Relaxed structures from a DFT study of the aqueous cleavage of the Si-H bond of Si(OSiH3)3-H (a cluster model of silicon's native oxide) by water (helped by F⁻); 3 further explicit waters

They can include metastable forms and fragments. Learned potentials proposed many of the starting structures.

The reactants' complex (1 F, 18 H, 7 O and 4 Si atoms, charge -1, singlet), relaxed in B3LYP-D4 in a continuum of water:
30
pbc="F F F"
Si -3.367 -0.298 -0.076
O -1.868 0.415 -0.119
Si -0.801 1.179 -1.091
O 0.229 0.061 -1.685
Si 1.721 -0.116 -2.391
O 0.038 2.25 -0.209
Si 0.053 3.334 1.038
H -1.504 1.847 -2.193
O -0.201 -0.594 2.103
F 0.197 -2.982 1.218
O 2.699 -2.337 0.687
O 2.302 0.368 1.596
O -0.873 -2.683 -1.136
H -4.356 0.709 0.371
H -3.726 -0.79 -1.426
H -3.308 -1.414 0.891
H 1.941 -1.561 -2.6
H 1.734 0.6 -3.688
H 2.759 0.449 -1.499
H -0.725 4.535 0.654
H -0.545 2.716 2.244
H 1.461 3.703 1.295
H -0.832 -0.201 1.477
H -0.08 -1.535 1.78
H 1.768 -2.629 0.873
H 2.701 -1.399 0.967
H 2.274 0.888 0.78
H 1.362 0.096 1.763
H -0.578 -1.794 -1.393
H -0.475 -2.816 -0.232

The products' complex (1 F, 18 H, 7 O and 4 Si atoms, charge -1, singlet), relaxed in B3LYP-D4 in a continuum of water:
30
pbc="F F F"
Si 0.608 2.208 3.074
O 0.099 0.846 2.299
Si 0.065 -0.008 0.919
O 1.309 0.408 -0.036
Si 2.085 1.514 -0.974
O -1.302 0.382 0.097
Si -2.904 0.701 0.375
H 3.456 0.418 2.287
O -2.475 -2.441 -1.731
F -0.253 -3.236 -0.497
O -0.885 -0.161 -2.752
O 0.104 -1.57 1.308
O 1.081 -2.092 -2.413
H 1.591 2.928 2.229
H -0.562 3.08 3.33
H 1.233 1.822 4.359
H 2.562 0.843 -2.204
H 1.16 2.618 -1.327
H 3.241 2.057 -0.223
H -3.526 -0.423 1.115
H -3.028 1.946 1.17
H -3.554 0.872 -0.942
H -2.126 -1.657 -2.195
H -1.685 -2.778 -1.239
H -0.141 -0.807 -2.691
H -0.99 0.168 -1.842
H 3.139 -0.067 2.781
H -0.042 -2.269 0.575
H 0.606 -2.594 -1.693
H 1.132 -2.706 -3.16

An intermediate (1 F, 18 H, 7 O and 4 Si atoms, charge -1, singlet), relaxed in B3LYP-D4 in a continuum of water:
30
pbc="F F F"
Si 2.66 0.02 -2.499
O 1.919 0.339 -1.066
Si 0.304 0.382 -0.619
O 0.933 0.835 1.115
Si 2.492 0.669 1.641
O -0.238 0.027 -2.237
Si -1.418 0.435 -3.271
H -0.464 1.647 -0.546
O -2.531 -0.242 2.826
F -0.721 1.782 2.51
O -0.341 -1.91 2.618
O -3.091 -0.847 0.141
O -0.363 -1.032 -0.014
H 4.119 0.128 -2.247
H 2.371 -1.35 -2.988
H 2.293 1.003 -3.548
H 3.416 1.652 1.027
H 2.466 0.926 3.106
H 3.011 -0.703 1.425
H -2.124 1.675 -2.843
H -2.433 -0.648 -3.388
H -0.848 0.67 -4.625
H -1.97 0.558 2.728
H -2.843 -0.437 1.912
H -1.136 -1.357 2.821
H 0.333 -1.621 3.251
H -2.128 -1.003 -0.018
H -3.519 -1.7 -0.028
H -0.195 -1.246 0.932
H 0.044 1.351 1.882
